Relaxed structures from a DFT study of SiH3SiH adsorbed on Si-terminated MnP-type RhSi(011) (axes b < a < c)

They can include metastable forms and reference structures, such as a clean host or a free molecule. Learned potentials proposed many of the starting structures, and made any amorphous part.

A slab (H4Rh48Si50), relaxed in rev-vdW-DF2 with the first 48 atoms held:
102
Lattice="13.2151 0 0 -5.5688 11.9845 0 0 0 25" pbc="T T F"
Si 12.645 1.027 6
Si 5.431 1.414 6
Si 7.949 4.023 6
Si 0.735 4.41 6
Si 3.253 7.019 6
Si 9.255 7.406 6
Si -1.443 10.016 6
Si 4.559 10.403 6
Rh 10.353 0.718 6.726
Rh 1.421 2.201 6.726
Rh 5.657 3.714 6.726
Rh 9.94 5.197 6.726
Rh 0.961 6.71 6.726
Rh 5.244 8.194 6.726
Rh -3.735 9.707 6.726
Rh 0.548 11.19 6.726
Rh 3.475 0.243 6.992
Rh 7.711 1.756 6.992
Rh -1.221 3.239 6.992
Rh 3.015 4.752 6.992
Rh 7.298 6.235 6.992
Rh -1.681 7.748 6.992
Rh 2.602 9.231 6.992
Rh 6.838 10.744 6.992
Si 3.701 2.543 7.718
Si 9.702 2.93 7.718
Si -0.995 5.539 7.718
Si 5.006 5.926 7.718
Si 7.524 8.535 7.718
Si 0.31 8.922 7.718
Si 2.828 11.531 7.718
Si -4.386 11.918 7.718
Si 0.161 2.173 8.795
Si 6.162 2.559 8.795
Si 8.68 5.169 8.795
Si 1.466 5.556 8.795
Si 3.984 8.165 8.795
Si -3.23 8.552 8.795
Si -0.712 11.161 8.795
Si 5.289 11.548 8.795
Rh 6.848 0.35 9.521
Rh 11.084 1.863 9.521
Rh 2.152 3.346 9.521
Rh 6.388 4.859 9.521
Rh -2.544 6.343 9.521
Rh 1.692 7.856 9.521
Rh 5.975 9.339 9.521
Rh -3.004 10.852 9.521
Rh 8.443 2.919 9.741
Rh -0.474 4.396 9.735
Rh 3.744 5.916 9.737
Rh 3.346 10.386 9.728
Rh 7.57 11.899 9.729
Rh 4.212 1.391 9.76
Rh 8.051 7.402 9.758
Rh -0.936 8.922 9.756
Si 9.126 0.706 10.488
Si 1.908 1.092 10.463
Si 4.426 3.714 10.481
Si 10.451 4.078 10.476
Si -0.268 6.697 10.501
Si 5.752 7.075 10.494
Si 8.256 9.687 10.527
Si 1.061 10.085 10.472
Si 5.633 0.465 11.636
Si 9.442 6.45 11.647
Si -2.435 9.736 11.575
Si 11.711 0.775 11.658
Si 0.929 3.465 11.661
Si 7.005 3.802 11.662
Si 2.307 6.792 11.665
Si 4.727 9.453 11.652
Rh 2.402 9.178 12.248
Rh 3.344 0.101 12.308
Rh 7.702 1.577 12.278
Rh -1.372 3.157 12.256
Rh 3.017 4.585 12.284
Rh 7.138 6.172 12.293
Rh -1.692 7.561 12.303
Rh 6.848 10.548 12.282
Rh 0.735 1.153 12.496
Rh 5.007 2.631 12.487
Rh 9.235 4.159 12.493
Rh 0.322 5.639 12.53
Rh 4.528 7.166 12.514
Rh 4.13 11.62 12.509
Rh -0.225 10.146 12.639
Rh 8.868 8.584 12.731
Si 9.941 1.943 13.033
Si 2.713 2.349 13.036
Si -1.983 5.319 13.049
Si 5.245 4.947 13.056
Si 0.544 7.94 13.077
Si 6.492 8.353 13.081
Si -4.181 10.961 13.139
Si 1.822 11.336 13.078
H 8.912 7.777 14.224
Si -1.771 10.845 14.332
Si -3.282 9.028 14.922
H -2.371 8.029 15.572
H -1.472 11.668 15.56
H -4.235 9.47 15.995

A slab (H4Rh48Si50), relaxed in rev-vdW-DF2 with the first 48 atoms held:
102
Lattice="13.2151 0 0 -5.5688 11.9845 0 0 0 25" pbc="T T F"
Si 12.645 1.027 6
Si 5.431 1.414 6
Si 7.949 4.023 6
Si 0.735 4.41 6
Si 3.253 7.019 6
Si 9.255 7.406 6
Si -1.443 10.016 6
Si 4.559 10.403 6
Rh 10.353 0.718 6.726
Rh 1.421 2.201 6.726
Rh 5.657 3.714 6.726
Rh 9.94 5.197 6.726
Rh 0.961 6.71 6.726
Rh 5.244 8.194 6.726
Rh -3.735 9.707 6.726
Rh 0.548 11.19 6.726
Rh 3.475 0.243 6.992
Rh 7.711 1.756 6.992
Rh -1.221 3.239 6.992
Rh 3.015 4.752 6.992
Rh 7.298 6.235 6.992
Rh -1.681 7.748 6.992
Rh 2.602 9.231 6.992
Rh 6.838 10.744 6.992
Si 3.701 2.543 7.718
Si 9.702 2.93 7.718
Si -0.995 5.539 7.718
Si 5.006 5.926 7.718
Si 7.524 8.535 7.718
Si 0.31 8.922 7.718
Si 2.828 11.531 7.718
Si -4.386 11.918 7.718
Si 0.161 2.173 8.795
Si 6.162 2.559 8.795
Si 8.68 5.169 8.795
Si 1.466 5.556 8.795
Si 3.984 8.165 8.795
Si -3.23 8.552 8.795
Si -0.712 11.161 8.795
Si 5.289 11.548 8.795
Rh 6.848 0.35 9.521
Rh 11.084 1.863 9.521
Rh 2.152 3.346 9.521
Rh 6.388 4.859 9.521
Rh -2.544 6.343 9.521
Rh 1.692 7.856 9.521
Rh 5.975 9.339 9.521
Rh -3.004 10.852 9.521
Rh 4.219 1.39 9.73
Rh 8.447 2.916 9.735
Rh 8.04 7.383 9.738
Rh -0.948 8.921 9.722
Rh 3.347 10.383 9.741
Rh 7.574 11.915 9.745
Rh -0.464 4.42 9.782
Rh 3.751 5.903 9.769
Si -0.27 6.733 10.434
Si 9.124 0.71 10.484
Si 1.938 1.071 10.482
Si 4.457 3.684 10.46
Si 10.449 4.067 10.511
Si 5.739 7.079 10.527
Si 8.254 9.694 10.474
Si 1.056 10.079 10.494
Si 0.894 3.408 11.627
Si 7.018 3.79 11.65
Si 2.326 6.81 11.595
Si 5.62 0.466 11.664
Si 11.697 0.799 11.669
Si 9.44 6.432 11.662
Si 4.742 9.446 11.655
Si -2.37 9.771 11.658
Rh -1.659 7.539 12.229
Rh 3.326 0.156 12.273
Rh 7.706 1.587 12.273
Rh -1.385 3.151 12.331
Rh 2.942 4.57 12.335
Rh 7.134 6.164 12.287
Rh 2.437 9.14 12.292
Rh 6.843 10.559 12.269
Rh 0.719 1.149 12.503
Rh 4.99 2.651 12.501
Rh 9.233 4.159 12.532
Rh 0.334 5.584 12.549
Rh 8.86 8.617 12.486
Rh -0.152 10.148 12.515
Rh 4.133 11.617 12.496
Rh 4.509 7.153 12.65
Si 0.534 7.933 13.041
Si 6.575 8.338 13.029
Si -4.138 10.918 13.037
Si 9.933 1.933 13.065
Si 2.713 2.3 13.073
Si 5.285 4.921 13.052
Si -1.985 5.331 13.087
Si 1.837 11.335 13.053
Si 1.834 5.215 14.334
H 4.185 7.622 14.387
Si 3.228 6.817 15.342
H 1.432 4.225 15.399
H 2.58 7.924 16.117
H 4.167 6.083 16.254

A slab (H4Rh48Si50), relaxed in rev-vdW-DF2 with the first 48 atoms held:
102
Lattice="13.2151 0 0 -5.5688 11.9845 0 0 0 25" pbc="T T F"
Si 12.645 1.027 6
Si 5.431 1.414 6
Si 7.949 4.023 6
Si 0.735 4.41 6
Si 3.253 7.019 6
Si 9.255 7.406 6
Si -1.443 10.016 6
Si 4.559 10.403 6
Rh 10.353 0.718 6.726
Rh 1.421 2.201 6.726
Rh 5.657 3.714 6.726
Rh 9.94 5.197 6.726
Rh 0.961 6.71 6.726
Rh 5.244 8.194 6.726
Rh -3.735 9.707 6.726
Rh 0.548 11.19 6.726
Rh 3.475 0.243 6.992
Rh 7.711 1.756 6.992
Rh -1.221 3.239 6.992
Rh 3.015 4.752 6.992
Rh 7.298 6.235 6.992
Rh -1.681 7.748 6.992
Rh 2.602 9.231 6.992
Rh 6.838 10.744 6.992
Si 3.701 2.543 7.718
Si 9.702 2.93 7.718
Si -0.995 5.539 7.718
Si 5.006 5.926 7.718
Si 7.524 8.535 7.718
Si 0.31 8.922 7.718
Si 2.828 11.531 7.718
Si -4.386 11.918 7.718
Si 0.161 2.173 8.795
Si 6.162 2.559 8.795
Si 8.68 5.169 8.795
Si 1.466 5.556 8.795
Si 3.984 8.165 8.795
Si -3.23 8.552 8.795
Si -0.712 11.161 8.795
Si 5.289 11.548 8.795
Rh 6.848 0.35 9.521
Rh 11.084 1.863 9.521
Rh 2.152 3.346 9.521
Rh 6.388 4.859 9.521
Rh -2.544 6.343 9.521
Rh 1.692 7.856 9.521
Rh 5.975 9.339 9.521
Rh -3.004 10.852 9.521
Rh -0.473 4.397 9.732
Rh 3.746 5.904 9.735
Rh 3.348 10.387 9.734
Rh 7.572 11.908 9.741
Rh 4.233 1.408 9.751
Rh 8.036 7.388 9.762
Rh -0.943 8.92 9.754
Rh 8.444 2.904 9.86
Si 9.136 0.685 10.492
Si 1.937 1.085 10.497
Si 4.421 3.698 10.542
Si 10.472 4.091 10.474
Si -0.263 6.702 10.493
Si 5.728 7.087 10.465
Si 8.249 9.709 10.486
Si 1.072 10.071 10.474
Si 5.648 0.49 11.641
Si 11.718 0.814 11.644
Si 0.936 3.482 11.65
Si 6.944 3.785 11.566
Si 9.47 6.487 11.63
Si 2.337 6.768 11.662
Si 4.762 9.477 11.655
Si -2.379 9.814 11.668
Rh 3.341 0.205 12.309
Rh -1.39 3.193 12.263
Rh 3.042 4.573 12.337
Rh 7.189 6.113 12.304
Rh -1.683 7.586 12.297
Rh 2.475 9.138 12.274
Rh 6.84 10.602 12.295
Rh 0.719 1.185 12.518
Rh 0.314 5.638 12.518
Rh 4.579 7.157 12.508
Rh 8.832 8.643 12.501
Rh -0.134 10.166 12.489
Rh 4.128 11.669 12.526
Rh 9.178 4.154 12.6
Rh 7.663 1.634 12.702
Rh 5.05 2.636 12.713
Si 0.561 7.937 13.031
Si 6.538 8.364 13.04
Si 10.048 1.95 13.131
Si 2.674 2.375 13.092
Si -1.992 5.353 13.073
Si -4.135 10.958 13.053
Si 1.865 11.245 13.078
Si 5.223 5.012 13.238
H 7.379 0.964 14.16
Si 7.673 4.973 14.319
H 4.992 2.188 14.396
Si 6.615 2.867 14.52
H 7.963 5.674 15.615
H 6.711 2.357 15.93

A slab (H4Rh48Si50), relaxed in rev-vdW-DF2 with the first 48 atoms held:
102
Lattice="13.2151 0 0 -5.5688 11.9845 0 0 0 25" pbc="T T F"
Si 12.645 1.027 6
Si 5.431 1.414 6
Si 7.949 4.023 6
Si 0.735 4.41 6
Si 3.253 7.019 6
Si 9.255 7.406 6
Si -1.443 10.016 6
Si 4.559 10.403 6
Rh 10.353 0.718 6.726
Rh 1.421 2.201 6.726
Rh 5.657 3.714 6.726
Rh 9.94 5.197 6.726
Rh 0.961 6.71 6.726
Rh 5.244 8.194 6.726
Rh -3.735 9.707 6.726
Rh 0.548 11.19 6.726
Rh 3.475 0.243 6.992
Rh 7.711 1.756 6.992
Rh -1.221 3.239 6.992
Rh 3.015 4.752 6.992
Rh 7.298 6.235 6.992
Rh -1.681 7.748 6.992
Rh 2.602 9.231 6.992
Rh 6.838 10.744 6.992
Si 3.701 2.543 7.718
Si 9.702 2.93 7.718
Si -0.995 5.539 7.718
Si 5.006 5.926 7.718
Si 7.524 8.535 7.718
Si 0.31 8.922 7.718
Si 2.828 11.531 7.718
Si -4.386 11.918 7.718
Si 0.161 2.173 8.795
Si 6.162 2.559 8.795
Si 8.68 5.169 8.795
Si 1.466 5.556 8.795
Si 3.984 8.165 8.795
Si -3.23 8.552 8.795
Si -0.712 11.161 8.795
Si 5.289 11.548 8.795
Rh 6.848 0.35 9.521
Rh 11.084 1.863 9.521
Rh 2.152 3.346 9.521
Rh 6.388 4.859 9.521
Rh -2.544 6.343 9.521
Rh 1.692 7.856 9.521
Rh 5.975 9.339 9.521
Rh -3.004 10.852 9.521
Rh 4.23 1.402 9.722
Rh 8.438 2.914 9.73
Rh 3.746 5.912 9.741
Rh 8.041 7.391 9.735
Rh -0.952 8.905 9.738
Rh 3.354 10.391 9.745
Rh -0.487 4.391 9.77
Rh 7.591 11.929 9.782
Si 1.96 1.095 10.434
Si 9.11 0.711 10.482
Si 4.435 3.707 10.493
Si 10.419 4.096 10.46
Si -0.258 6.69 10.527
Si 5.755 7.076 10.484
Si 8.241 9.692 10.51
Si 1.054 10.073 10.474
Si 11.669 0.75 11.627
Si 0.935 3.481 11.595
Si 9.435 6.463 11.65
Si 5.6 0.47 11.658
Si 7.01 3.795 11.664
Si 2.309 6.783 11.655
Si 4.752 9.446 11.669
Si -2.404 9.773 11.662
Rh 3.277 0.174 12.229
Rh 7.695 1.584 12.273
Rh -1.354 3.096 12.339
Rh 3.002 4.563 12.292
Rh 7.147 6.159 12.273
Rh -1.676 7.569 12.287
Rh 2.433 9.157 12.27
Rh 6.828 10.559 12.33
Rh 0.664 1.157 12.548
Rh 5.008 2.64 12.515
Rh 9.257 4.144 12.501
Rh 4.534 7.145 12.496
Rh 8.836 8.627 12.531
Rh -0.179 10.168 12.486
Rh 4.126 11.623 12.503
Rh 0.328 5.606 12.65
Si 2.71 2.329 13.04
Si 0.532 7.979 13.028
Si 1.817 11.335 13.037
Si 9.898 1.932 13.073
Si 5.246 4.945 13.054
Si -2.024 5.369 13.053
Si 6.523 8.325 13.065
Si -4.157 10.932 13.087
Si -0.296 2.365 14.335
H 0.881 5.52 14.39
Si 0.585 4.3 15.338
H 12.198 1.583 15.404
H 1.877 4.179 16.086
H -0.461 4.833 16.274

A slab (H4Rh48Si50), relaxed in rev-vdW-DF2 with the first 48 atoms held:
102
Lattice="13.2151 0 0 -5.5688 11.9845 0 0 0 25" pbc="T T F"
Si 12.645 1.027 6
Si 5.431 1.414 6
Si 7.949 4.023 6
Si 0.735 4.41 6
Si 3.253 7.019 6
Si 9.255 7.406 6
Si -1.443 10.016 6
Si 4.559 10.403 6
Rh 10.353 0.718 6.726
Rh 1.421 2.201 6.726
Rh 5.657 3.714 6.726
Rh 9.94 5.197 6.726
Rh 0.961 6.71 6.726
Rh 5.244 8.194 6.726
Rh -3.735 9.707 6.726
Rh 0.548 11.19 6.726
Rh 3.475 0.243 6.992
Rh 7.711 1.756 6.992
Rh -1.221 3.239 6.992
Rh 3.015 4.752 6.992
Rh 7.298 6.235 6.992
Rh -1.681 7.748 6.992
Rh 2.602 9.231 6.992
Rh 6.838 10.744 6.992
Si 3.701 2.543 7.718
Si 9.702 2.93 7.718
Si -0.995 5.539 7.718
Si 5.006 5.926 7.718
Si 7.524 8.535 7.718
Si 0.31 8.922 7.718
Si 2.828 11.531 7.718
Si -4.386 11.918 7.718
Si 0.161 2.173 8.795
Si 6.162 2.559 8.795
Si 8.68 5.169 8.795
Si 1.466 5.556 8.795
Si 3.984 8.165 8.795
Si -3.23 8.552 8.795
Si -0.712 11.161 8.795
Si 5.289 11.548 8.795
Rh 6.848 0.35 9.521
Rh 11.084 1.863 9.521
Rh 2.152 3.346 9.521
Rh 6.388 4.859 9.521
Rh -2.544 6.343 9.521
Rh 1.692 7.856 9.521
Rh 5.975 9.339 9.521
Rh -3.004 10.852 9.521
Rh 8.442 2.917 9.741
Rh -0.474 4.396 9.736
Rh 3.741 5.915 9.735
Rh 8.048 7.391 9.738
Rh 3.357 10.39 9.727
Rh 7.567 11.903 9.729
Rh 4.207 1.387 9.769
Rh -0.927 8.934 9.777
Si 1.087 10.085 10.444
Si 9.128 0.713 10.495
Si 1.908 1.092 10.468
Si 4.425 3.714 10.484
Si 10.453 4.079 10.484
Si -0.276 6.699 10.505
Si 5.751 7.076 10.481
Si 8.242 9.698 10.477
Si 5.635 0.486 11.624
Si -2.407 9.758 11.63
Si 11.714 0.8 11.664
Si 0.929 3.467 11.66
Si 7.016 3.795 11.665
Si 9.45 6.453 11.665
Si 2.3 6.789 11.666
Si 4.728 9.454 11.664
Rh 2.411 9.166 12.241
Rh 7.706 1.579 12.293
Rh -1.365 3.162 12.27
Rh 3.017 4.587 12.284
Rh 7.139 6.166 12.269
Rh -1.688 7.566 12.314
Rh 6.824 10.57 12.263
Rh 3.369 0.111 12.429
Rh 0.75 1.153 12.507
Rh 5.014 2.643 12.494
Rh 9.241 4.157 12.502
Rh 0.321 5.634 12.524
Rh 4.528 7.165 12.497
Rh 8.825 8.63 12.497
Rh 4.138 11.63 12.512
Rh -0.199 10.138 12.561
Si 9.945 1.951 13.046
Si 2.713 2.367 13.045
Si 5.247 4.952 13.042
Si 6.519 8.338 13.043
Si -1.987 5.333 13.061
Si 0.543 7.93 13.085
Si -4.189 10.923 13.051
Si 1.839 11.331 13.051
Si -1.133 11.315 14.397
H 5.262 0.356 15.133
H -3.05 8.942 15.376
Si -2.081 9.886 16.012
H -0.98 9.1 16.652
H -2.786 10.669 17.076
